Relaxed structures: Li4SrSe2I2

Shear strain was applied to Li4SrSe2I2 between [001] and [100]. The strain is the decrease of the right angle between them, in hundredths of a radian. Indices refer to the conventional cell of the ordered crystal (P4/mmm). Only the atoms relaxed in the strained cells.

Li4SrSe2I2 (P4/mmm), relaxed in WC (GPAW):
{"group": "P4/mmm", "cell": {"a": 4.705, "c": 11.264}, "sites": [["I", "1a", 0, 0, 0], ["I", "1b", 0, 0, 0.5], ["Li", "4i", 0, 0.5, 0.1666], ["Se", "2h", 0.5, 0.5, 0.2372], ["Sr", "1d", 0.5, 0.5, 0.5]]}

Li4SrSe2I2 (P4/mmm), +1.5% shear strain between [001] and [100], relaxed in PBEsol (VASP):
{"group": "P2/m", "cell": {"a": 4.686, "b": 4.686, "c": 11.257, "beta": 90.86}, "sites": [["I", "1a", 0, 0, 0], ["I", "1c", 0, 0, 0.5], ["Li", "2m", 0.4972, 0, 0.8335], ["Li", "2n", 0.0017, 0.5, 0.1665], ["Se", "2n", 0.4959, 0.5, 0.7633], ["Sr", "1h", 0.5, 0.5, 0.5]]}

Li4SrSe2I2 (P4/mmm), +3% shear strain between [001] and [100], relaxed in PBEsol (VASP):
{"group": "P2/m", "cell": {"a": 4.686, "b": 4.686, "c": 11.258, "beta": 91.72}, "sites": [["I", "1a", 0, 0, 0], ["I", "1c", 0, 0, 0.5], ["Li", "2m", 0.4948, 0, 0.8334], ["Li", "2n", 0.0032, 0.5, 0.1664], ["Se", "2n", 0.492, 0.5, 0.7632], ["Sr", "1h", 0.5, 0.5, 0.5]]}

Li4SrSe2I2 (P4/mmm), +4.5% shear strain between [001] and [100], relaxed in PBEsol (VASP):
{"group": "P2/m", "cell": {"a": 4.687, "b": 4.686, "c": 11.259, "beta": 92.58}, "sites": [["I", "1a", 0, 0, 0], ["I", "1c", 0, 0, 0.5], ["Li", "2m", 0.4923, 0, 0.8332], ["Li", "2n", 0.0046, 0.5, 0.1662], ["Se", "2n", 0.4882, 0.5, 0.7631], ["Sr", "1h", 0.5, 0.5, 0.5]]}

Li4SrSe2I2 (P4/mmm), +4.5% shear strain between [001] and [100], relaxed in WC (GPAW):
{"group": "P2/m", "cell": {"a": 4.706, "b": 4.705, "c": 11.27, "beta": 92.58}, "sites": [["I", "1a", 0, 0, 0], ["I", "1c", 0, 0, 0.5], ["Li", "2m", 0.4912, 0, 0.833], ["Li", "2n", 0.0053, 0.5, 0.1664], ["Se", "2n", 0.4876, 0.5, 0.7625], ["Sr", "1h", 0.5, 0.5, 0.5]]}
